Relaxed crystal structures

TlAgSn2Te2 (P3m1), relaxed in r2SCAN+rVV10:
{"group": "P3m1", "cell": {"a": 4.75, "c": 10.654}, "sites": [["Sn", "1b", "1/3", "2/3", 0.0385], ["Sn", "1c", "2/3", "1/3", 0.9621], ["Te", "1b", "1/3", "2/3", 0.3039], ["Te", "1c", "2/3", "1/3", 0.7047], ["Ag", "1c", "2/3", "1/3", 0.3297], ["Tl", "1a", 0, 0, 0.5515]]}

TlAgPb2Te2 (P3m1), relaxed in r2SCAN+rVV10:
{"group": "P3m1", "cell": {"a": 4.918, "c": 10.541}, "sites": [["Pb", "1b", "1/3", "2/3", 0.044], ["Pb", "1c", "2/3", "1/3", 0.9636], ["Te", "1b", "1/3", "2/3", 0.3207], ["Te", "1c", "2/3", "1/3", 0.6967], ["Ag", "1c", "2/3", "1/3", 0.3349], ["Tl", "1a", 0, 0, 0.5515]]}

Ba2Ag2PbBi2Te4 (P-3m1), relaxed in r2SCAN+rVV10:
{"group": "P-3m1", "cell": {"a": 4.715, "c": 20.541}, "sites": [["Pb", "1a", 0, 0, 0], ["Te", "2d", "1/3", "2/3", 0.0896], ["Ba", "2d", "2/3", "1/3", 0.1929], ["Te", "2c", 0, 0, 0.298], ["Ag", "2d", "1/3", "2/3", 0.3222], ["Bi", "2d", "1/3", "2/3", 0.4637]]}

Ba4Ag2PbBi2Te4Se2 (R-3m), relaxed in r2SCAN+rVV10:
{"group": "R-3m", "cell": {"a": 4.66, "c": 86.179}, "sites": [["Pb", "3a", 0, 0, 0], ["Te", "6c", 0, 0, 0.6883], ["Ba", "6c", 0, 0, 0.3799], ["Te", "6c", 0, 0, 0.0715], ["Ba", "6c", 0, 0, 0.763], ["Se", "6c", 0, 0, 0.4519], ["Ag", "6c", 0, 0, 0.1243], ["Bi", "6c", 0, 0, 0.1578]]}

Ba4Ag2PbBi2Te6 (R-3m), relaxed in r2SCAN+rVV10:
{"group": "R-3m", "cell": {"a": 4.774, "c": 86.005}, "sites": [["Pb", "3a", 0, 0, 0], ["Te", "6c", 0, 0, 0.6878], ["Ba", "6c", 0, 0, 0.3788], ["Te", "6c", 0, 0, 0.0699], ["Ba", "6c", 0, 0, 0.761], ["Te", "6c", 0, 0, 0.4525], ["Ag", "6c", 0, 0, 0.1244], ["Bi", "6c", 0, 0, 0.1581]]}

Ba2Ag2PbBi2Mg2Te6 (R-3m), relaxed in r2SCAN+rVV10:
{"group": "R-3m", "cell": {"a": 4.663, "c": 81.278}, "sites": [["Pb", "3a", 0, 0, 0], ["Te", "6c", 0, 0, 0.3562], ["Ba", "6c", 0, 0, 0.716], ["Te", "6c", 0, 0, 0.0753], ["Ag", "6c", 0, 0, 0.4201], ["Mg", "6c", 0, 0, 0.1121], ["Te", "6c", 0, 0, 0.4548], ["Bi", "6c", 0, 0, 0.8238]]}

Ba4Ag2PbBi2Po2Te4 (R-3m), relaxed in r2SCAN+rVV10:
{"group": "R-3m", "cell": {"a": 4.846, "c": 85.333}, "sites": [["Pb", "3a", 0, 0, 0], ["Te", "6c", 0, 0, 0.6876], ["Ba", "6c", 0, 0, 0.3784], ["Te", "6c", 0, 0, 0.0694], ["Ba", "6c", 0, 0, 0.7602], ["Po", "6c", 0, 0, 0.4529], ["Ag", "6c", 0, 0, 0.1245], ["Bi", "6c", 0, 0, 0.1584]]}

Ba2Ag2PbBi2Te4 (P-3m1), relaxed in r2SCANh:
{"group": "P-3m1", "cell": {"a": 4.736, "c": 20.766}, "sites": [["Pb", "1a", 0, 0, 0], ["Te", "2d", "1/3", "2/3", 0.0892], ["Ba", "2d", "2/3", "1/3", 0.1921], ["Te", "2c", 0, 0, 0.2964], ["Ag", "2d", "1/3", "2/3", 0.3228], ["Bi", "2d", "1/3", "2/3", 0.4647]]}

Ba2Sr2Ag2PbBi2Te6 (R-3m), relaxed in r2SCAN+rVV10:
{"group": "R-3m", "cell": {"a": 4.721, "c": 84.751}, "sites": [["Pb", "3a", 0, 0, 0], ["Te", "6c", 0, 0, 0.6884], ["Ba", "6c", 0, 0, 0.3801], ["Te", "6c", 0, 0, 0.0718], ["Sr", "6c", 0, 0, 0.761], ["Te", "6c", 0, 0, 0.4509], ["Ag", "6c", 0, 0, 0.1236], ["Bi", "6c", 0, 0, 0.1579]]}

Ba2Ag2PbBi2Te4 (R-3m), relaxed in r2SCANh:
{"group": "R-3m", "cell": {"a": 4.725, "c": 62.651}, "sites": [["Pb", "3a", 0, 0, 0], ["Te", "6c", 0, 0, 0.6963], ["Ba", "6c", 0, 0, 0.3971], ["Te", "6c", 0, 0, 0.0985], ["Ag", "6c", 0, 0, 0.774], ["Bi", "6c", 0, 0, 0.8213]]}

Ag2PbBi2Te2 (R-3m), relaxed in r2SCANh:
{"group": "R-3m", "cell": {"a": 4.628, "c": 38.062}, "sites": [["Pb", "3a", 0, 0, 0], ["Te", "6c", 0, 0, 0.3842], ["Ag", "6c", 0, 0, 0.7366], ["Bi", "6c", 0, 0, 0.8132]]}

Na2Ba2Ag2Pb3Bi2Te7 (P3m1), relaxed in r2SCANh:
{"group": "P3m1", "cell": {"a": 4.744, "c": 32.898}, "sites": [["Bi", "1c", "2/3", "1/3", 0.0223], ["Ag", "1c", "2/3", "1/3", 0.1111], ["Te", "1a", 0, 0, 0.1286], ["Pb", "1b", "1/3", "2/3", 0.187], ["Te", "1c", "2/3", "1/3", 0.2428], ["Ba", "1a", 0, 0, 0.3075], ["Te", "1b", "1/3", "2/3", 0.3748], ["Na", "1a", 0, 0, 0.4164], ["Na", "1b", "1/3", "2/3", 0.472], ["Te", "1a", 0, 0, 0.5138], ["Pb", "1b", "1/3", "2/3", 0.5726], ["Te", "1c", "2/3", "1/3", 0.6282], ["Ba", "1a", 0, 0, 0.693], ["Te", "1b", "1/3", "2/3", 0.7576], ["Pb", "1c", "2/3", "1/3", 0.8135], ["Te", "1a", 0, 0, 0.8718], ["Ag", "1b", "1/3", "2/3", 0.8894], ["Bi", "1b", "1/3", "2/3", 0.9782]]}

Ra2Sr2Ag2PbBi2Te6 (R-3m), relaxed in r2SCAN+rVV10:
{"group": "R-3m", "cell": {"a": 4.745, "c": 85.614}, "sites": [["Pb", "3a", 0, 0, 0], ["Te", "6c", 0, 0, 0.6881], ["Sr", "6c", 0, 0, 0.3771], ["Te", "6c", 0, 0, 0.0659], ["Ra", "6c", 0, 0, 0.7587], ["Te", "6c", 0, 0, 0.452], ["Ag", "6c", 0, 0, 0.1241], ["Bi", "6c", 0, 0, 0.158]]}
